Relaxed structures: Ir(111) on Al2O3(0001) (corundum structure)

The metal film is strained to fit the substrate, and the learned potential PET-MAD placed it. DFT then relaxed the substrate's upper half and the film's two nearest planes, with the rest of the film rigid.

The substrate's slab alone (32 Al and 48 O atoms), relaxed in r2SCAN+rVV10:
80
Lattice="9.5042 0 0 -4.7521 8.2309 0 0 0 27.2336" pbc="T T F"
Al -0.002 2.741 5.5
Al 4.75 2.741 5.5
Al -2.378 6.857 5.5
Al 2.374 6.857 5.5
O 1.569 0.101 5.658
O 6.321 0.101 5.658
O 3.876 1.307 5.658
O 8.628 1.307 5.658
O 1.678 2.702 5.659
O 6.43 2.702 5.659
O -0.807 4.216 5.658
O 3.945 4.216 5.658
O 1.5 5.422 5.658
O 6.252 5.422 5.658
O -0.698 6.817 5.659
O 4.054 6.817 5.659
Al 2.375 4.114 6.536
Al 7.127 4.114 6.536
Al -0.002 8.229 6.536
Al 4.75 8.229 6.536
Al 2.375 1.37 6.803
Al 7.127 1.37 6.803
Al -0.001 5.486 6.803
Al 4.751 5.486 6.803
O 0.735 1.281 7.804
O 5.487 1.281 7.804
O -1.635 2.836 7.804
O 3.117 2.836 7.804
O 0.897 4.111 7.804
O 5.649 4.111 7.804
O -1.641 5.396 7.804
O 3.111 5.396 7.804
O -4.011 6.952 7.804
O 0.742 6.952 7.804
O -1.479 8.226 7.804
O 3.273 8.226 7.804
Al 0 2.744 8.661
Al 4.752 2.744 8.661
Al -2.376 6.859 8.661
Al 2.376 6.859 8.661
Al 0 -0.001 9.115
Al 4.752 -0.001 9.115
Al -2.376 4.115 9.115
Al 2.376 4.115 9.115
O -0.735 1.46 9.988
O 4.017 1.46 9.988
O 1.478 2.749 9.988
O 6.23 2.749 9.988
O -0.745 4.021 9.988
O 4.007 4.021 9.988
O -3.111 5.575 9.988
O 1.641 5.575 9.988
O -0.898 6.864 9.988
O 3.854 6.864 9.988
O -3.121 8.136 9.988
O 1.631 8.136 9.988
Al 2.375 1.371 10.989
Al 7.127 1.371 10.989
Al -0.001 5.486 10.989
Al 4.751 5.486 10.989
Al -0.001 2.743 11.26
Al 4.751 2.743 11.26
Al -2.377 6.858 11.26
Al 2.375 6.858 11.26
O 3.071 0.04 12.133
O 7.823 0.04 12.133
O 0.874 1.434 12.133
O 5.626 1.434 12.133
O 3.18 2.639 12.133
O 7.932 2.639 12.133
O 0.695 4.155 12.133
O 5.447 4.155 12.133
O -1.502 5.549 12.133
O 3.25 5.549 12.133
O 0.804 6.755 12.133
O 5.556 6.755 12.133
Al 2.375 4.114 12.281
Al 7.127 4.114 12.281
Al -0.001 8.23 12.281
Al 4.751 8.23 12.281

The strained film alone (52 Ir atoms), relaxed in r2SCAN+rVV10:
52
Lattice="9.5042 0 0 -4.7521 8.2309 0 0 0 27.2336" pbc="T T F"
Ir 7.446 0.077 14.534
Ir 0.501 0.71 14.534
Ir 3.06 1.343 14.534
Ir 5.619 1.976 14.534
Ir -1.327 2.609 14.534
Ir 1.232 3.242 14.534
Ir 3.791 3.876 14.534
Ir 6.35 4.509 14.534
Ir -0.596 5.142 14.534
Ir 1.963 5.775 14.534
Ir 4.522 6.408 14.534
Ir -2.424 7.041 14.534
Ir 0.135 7.674 14.534
Ir 5.985 0.5 16.749
Ir 8.544 1.133 16.749
Ir 1.599 1.766 16.749
Ir 4.157 2.399 16.749
Ir 6.716 3.032 16.749
Ir -0.229 3.665 16.749
Ir 2.33 4.299 16.749
Ir 4.889 4.932 16.749
Ir -2.057 5.565 16.749
Ir 0.502 6.198 16.749
Ir 3.061 6.831 16.749
Ir -3.885 7.464 16.749
Ir -1.326 8.098 16.749
Ir 1.962 0.289 18.962
Ir 4.521 0.922 18.962
Ir 7.08 1.555 18.962
Ir 0.135 2.188 18.962
Ir 2.693 2.821 18.962
Ir 5.252 3.454 18.962
Ir -1.693 4.088 18.962
Ir 0.866 4.721 18.962
Ir 3.425 5.354 18.962
Ir 5.983 5.987 18.962
Ir -0.962 6.62 18.962
Ir 1.597 7.253 18.962
Ir 4.156 7.886 18.962
Ir 7.446 0.078 21.175
Ir 0.5 0.711 21.175
Ir 3.059 1.344 21.175
Ir 5.618 1.977 21.175
Ir -1.328 2.61 21.175
Ir 1.231 3.243 21.175
Ir 3.79 3.877 21.175
Ir 6.349 4.51 21.175
Ir -0.597 5.143 21.175
Ir 1.962 5.776 21.175
Ir 4.521 6.409 21.175
Ir -2.424 7.042 21.175
Ir 0.134 7.675 21.175
